Relaxed structures: P6/mmm NdGa2(0001) on P-3m1 Ge2As2Te5(0001)

1 cell of NdGa2(0001) on 1 of Ge2As2Te5(0001), with [2-1-10] along [11-20]; the film is strained by −2.9% and −2.9% in the plane and +3.7% along its normal. The learned potential PET-MAD placed the film on the substrate, for up to three pairs of terminations. DFT then relaxed up to 6 Å on each side of the interface, with the rest of the substrate held and the rest of the film rigid, and the same atoms of each slab alone.

The interface (4 As, 6 Ga, 4 Ge, 3 Nd and 10 Te atoms), relaxed in r2SCAN+rVV10:
27
Lattice="4.111 0 0 -2.0555 3.5602 0 0 0 57.6" pbc="T T F"
Te 2.057 1.187 6.74
As 0.001 0.002 8.305
Te 0.004 2.375 10.13
Ge 2.055 1.187 11.828
Te 0 0 13.602
Ge 0 2.373 15.376
Te 2.055 1.187 17.077
As 0 0 18.943
Te 0 2.373 20.477
Te 2.055 1.187 23.612
As 0 0 25.146
Te 0 2.373 27.012
Ge 2.055 1.187 28.714
Te 0 0 30.487
Ge 0 2.373 32.261
Te 2.045 1.192 34.058
As 4.089 0.012 35.787
Te 0.022 2.365 37.556
Nd -2.03 3.55 39.704
Ga 2.077 1.179 41.69
Ga 0.022 2.365 42.024
Nd -2.035 3.553 44.067
Ga 2.074 1.181 46.238
Ga 0.018 2.368 46.238
Nd -2.03 3.55 48.5
Ga 2.077 1.167 50.564
Ga 0.021 2.356 50.565

The strained slab of P6/mmm NdGa2(0001) alone (6 Ga and 3 Nd atoms), relaxed in r2SCAN+rVV10:
9
Lattice="4.111 0 0 -2.0555 3.5602 0 0 0 25.6" pbc="T T F"
Nd -2.032 3.559 7.46
Ga 2.071 1.189 9.426
Ga 0.013 2.377 9.721
Nd 0.01 0.006 11.801
Ga 2.066 1.192 13.985
Ga 0.01 2.379 13.985
Nd 0.017 0.001 16.247
Ga 2.069 1.178 18.311
Ga 0.013 2.366 18.312

The interface (4 As, 6 Ga, 4 Ge, 3 Nd and 10 Te atoms), relaxed in r2SCAN+rVV10:
27
Lattice="4.111 0 0 -2.0555 3.5602 0 0 0 57.6" pbc="T T F"
Te 2.057 1.187 6.652
As 0.001 0.002 8.217
Te 0.004 2.375 10.043
Ge 2.055 1.187 11.741
Te 0 0 13.514
Ge 0 2.373 15.288
Te 2.055 1.187 16.989
As 0 0 18.855
Te 0 2.373 20.389
Te 2.055 1.187 23.524
As 0 0 25.058
Te 0 2.373 26.925
Ge 2.055 1.187 28.626
Te 0 0 30.399
Ge 0 2.373 32.173
Te 2.062 1.174 33.893
As -0.026 0.058 35.705
Te 0 2.385 37.31
Ga 0.052 1.503 39.951
Ga 2.104 0.346 40.096
Nd 2.102 2.723 42.04
Ga 2.101 0.346 44.214
Ga 0.045 1.533 44.214
Nd 2.108 2.719 46.49
Ga 0.049 1.53 48.827
Ga 2.104 0.344 48.854
Nd 2.102 2.72 50.903

The strained slab of P6/mmm NdGa2(0001) alone (6 Ga and 3 Nd atoms), relaxed in r2SCAN+rVV10:
9
Lattice="4.111 0 0 -2.0555 3.5602 0 0 0 25.6" pbc="T T F"
Ga 2.089 0.336 7.413
Ga 0.042 1.518 7.413
Nd 2.093 2.708 9.399
Ga 2.092 0.335 11.627
Ga 0.037 1.522 11.627
Nd 2.1 2.708 13.903
Ga 0.04 1.519 16.24
Ga 2.095 0.333 16.267
Nd 2.093 2.709 18.316
